Relaxed point defects in La2AgIn8 (P4/mmm)

Each is one defect in a periodic cell, named by the atoms that it adds and removes. Nearby atoms may have rearranged, and its site needn't be the most stable one. Unless it was free, the lattice is the bulk crystal's, which may come from another functional.

One interstitial Li atom (Ag6In48La12Li), relaxed in r2SCAN with the lattice free:
67
Lattice="0 14.6273 0 -9.7389 -14.6273 0 -14.6083 -14.6273 12.2898" pbc="T T T"
Ag -9.73 -9.738 0.001
Ag -9.73 -4.882 0.001
Ag -4.86 -4.882 0.001
Ag -9.73 -0.027 0.001
Ag -4.86 -0.027 0.001
Ag -4.86 4.889 0.001
In -9.783 -12.196 1.496
In -7.295 -9.654 1.494
In -7.295 -4.882 1.548
In -7.295 -0.111 1.494
In -4.807 2.431 1.496
In -2.426 9.745 1.523
In -9.718 -7.326 1.552
In -9.718 -2.439 1.552
In -4.873 -2.439 1.552
In -2.426 -0.002 1.579
In -2.426 4.864 1.579
In -4.873 7.301 1.552
In -7.295 2.431 3.317
In -12.164 -12.196 3.665
In -7.295 -7.272 3.735
In -7.295 -2.493 3.735
La -9.681 -9.784 3.832
In -12.164 -7.362 3.764
La -9.764 -4.882 3.792
La -4.826 -4.882 3.792
In -12.164 -2.403 3.764
La -9.681 0.019 3.832
La -4.909 0.019 3.832
La -4.909 4.844 3.832
In -17.034 -19.51 6.146
In -14.577 -17.111 6.146
In -17.034 -15.063 6.146
Li -17.034 -12.196 6.146
In -14.107 -12.196 6.146
In -12.164 -9.604 6.146
In -17.034 -9.329 6.146
In -14.577 -7.281 6.146
In -9.752 -7.281 6.146
In -12.164 -4.882 6.146
In -9.752 -2.484 6.146
In -12.164 -0.161 6.146
In -10.222 2.431 6.146
La -19.503 -19.51 8.5
La -19.42 -14.609 8.46
La -14.648 -14.609 8.46
La -19.42 -9.784 8.46
La -14.648 -9.784 8.46
In -12.164 -7.362 8.528
La -14.565 -4.882 8.5
In -12.164 -2.403 8.528
In -17.034 -17.121 8.557
In -12.164 -12.196 8.627
In -17.034 -7.272 8.557
In -17.034 -12.196 8.975
In -21.903 -24.39 10.713
In -19.456 -21.953 10.74
In -19.456 -17.066 10.74
In -21.903 -14.629 10.713
In -14.611 -7.326 10.74
In -17.034 -4.882 10.744
In -14.611 -2.439 10.74
In -21.903 -19.51 10.769
In -17.034 -14.738 10.798
In -19.522 -12.196 10.796
In -14.546 -12.196 10.796
In -17.034 -9.654 10.798
